Relaxed structures from a DFT study of the aqueous cleavage of the Ga-N bond of Ga(OH)2(H2O)-NHGa(OH)2(H2O) (a cluster model of GaN) by two HF; 3 further explicit waters, its parts already together

They can include metastable forms and fragments. Learned potentials proposed many of the starting structures.

The reactants' complex (2 F, 2 Ga, 17 H, 1 N and 9 O atoms, singlet), relaxed in B3LYP-D4 in a continuum of water:
31
pbc="F F F"
O -0.833 0.453 3.401
Ga 0.351 0.198 2.024
O 0.064 -1.562 1.325
O 2.165 0.127 2.374
N -0.042 1.599 0.707
Ga -0.248 1.248 -1.212
O -0.628 2.571 -2.434
O -0.205 -0.571 -1.873
O -2.304 0.988 -0.916
F -2.573 -1.41 -1.61
F 1.362 -2.136 -0.725
O 1.787 1.394 -1.467
O -2.394 -2.21 0.84
O 3.166 -0.316 -0.117
H -2.52 -1.973 -0.122
H 0.615 -1.835 0.508
H 2.488 0.939 2.793
H -1.111 -1.023 -1.829
H -0.904 2.061 1.016
H 0.175 3.022 -2.732
H 0.475 -1.209 -1.45
H -2.825 1.611 -1.448
H -2.587 0.056 -1.193
H 0.699 2.302 0.809
H 2.368 0.737 -0.936
H 2.068 1.321 -2.393
H -0.675 -0.162 4.133
H -2.551 -3.164 0.902
H -0.902 -1.831 1.153
H 2.605 -1.098 -0.353
H 2.916 -0.126 0.824

The products' complex (2 F, 2 Ga, 17 H, 1 N and 9 O atoms, singlet), relaxed in B3LYP-D4 in a continuum of water:
31
pbc="F F F"
O 1.2 -0.915 -1.382
Ga -0.632 -0.979 -1.673
O -1.178 -1.559 -3.333
O -1.39 -1.918 -0.247
N -1.318 0.882 -1.547
Ga 1.181 1.403 1.5
O -0.12 2.352 0.574
O -0.357 0.756 2.738
O 1.602 -0.439 1.077
F 2.609 1.971 0.362
F 2.034 1.975 3.019
O 0.079 -2.416 1.951
O 2.236 1.507 -2.224
O -2.477 -0.192 1.517
H 0.31 3.006 0.004
H -0.814 -2.43 -3.551
H -2.023 -2.59 -0.542
H -0.098 0.078 3.381
H -2.337 0.904 -1.441
H -0.902 1.394 -0.734
H -1.17 0.395 2.261
H 1.06 -1.15 1.533
H 1.489 -0.642 0.064
H -1.093 1.417 -2.391
H -0.483 -2.357 1.133
H 0.553 -3.258 1.879
H 1.599 -0.126 -1.82
H 3.091 1.519 -2.678
H 2.437 1.74 -1.283
H -2.939 0.503 1.023
H -2.147 -0.831 0.83

An intermediate (2 F, 2 Ga, 17 H, 1 N and 9 O atoms, singlet), relaxed in B3LYP-D4 in a continuum of water:
31
pbc="F F F"
O -1.041 2.916 -2.489
Ga -0.52 1.71 -1.2
O 1.321 1.773 -0.803
O -1.548 1.924 0.353
N -0.843 -0.191 -1.506
Ga -0.082 -1.51 -0.153
O -0.215 -0.135 1.4
O 1.782 -0.836 -0.766
O -1.956 -2.061 0.528
F 0.796 -2.586 1.147
F -0.118 -2.934 -1.38
O 3.173 -1.472 1.498
O -3.496 0.078 0.719
O 2.106 1.165 1.793
H -0.782 0.658 1.194
H 1.812 2.408 -1.344
H -1.541 2.806 0.75
H 1.768 0.162 -0.858
H -0.462 -0.47 -2.415
H 0.664 0.263 1.651
H 2.473 -1.036 -0.091
H -2.591 -1.281 0.595
H -2.373 -2.705 -0.068
H -1.852 -0.35 -1.58
H 2.365 -2.036 1.56
H 3.932 -2.072 1.532
H -0.407 2.95 -3.222
H -2.878 0.837 0.557
H -4.162 0.132 0.017
H 1.97 1.492 0.873
H 2.706 0.398 1.711

An intermediate (2 F, 2 Ga, 17 H, 1 N and 9 O atoms, singlet), relaxed in B3LYP-D4 in a continuum of water:
31
pbc="F F F"
O 1.764 -0.115 2.179
Ga 1.149 -0.779 0.571
O -0.544 -1.6 0.969
O 2.18 -1.993 -0.353
N 0.858 0.731 -0.634
Ga -0.729 0.707 -1.759
O -2.28 1.066 -0.85
O -0.856 -1.042 -2.508
O -0.078 1.664 2.974
F -0.478 1.803 -3.187
F -1.687 -2.679 -0.925
O 0.463 3.274 0.823
O -2.143 0.292 1.74
O 1.562 -1.911 -2.959
H -2.233 0.691 0.836
H -1.208 -0.914 1.327
H 2.226 -2.863 0.07
H -1.258 -1.763 -1.851
H 0.823 1.616 -0.095
H -2.637 1.943 -1.057
H 0.056 -1.4 -2.77
H 0.643 0.995 2.808
H -0.011 1.921 3.906
H 1.68 0.804 -1.245
H 0.219 2.807 1.657
H -0.375 3.605 0.468
H 1.959 -0.817 2.818
H -1.509 0.867 2.228
H -1.017 -2.088 0.187
H 1.617 -2.791 -3.361
H 1.841 -2.028 -2.008
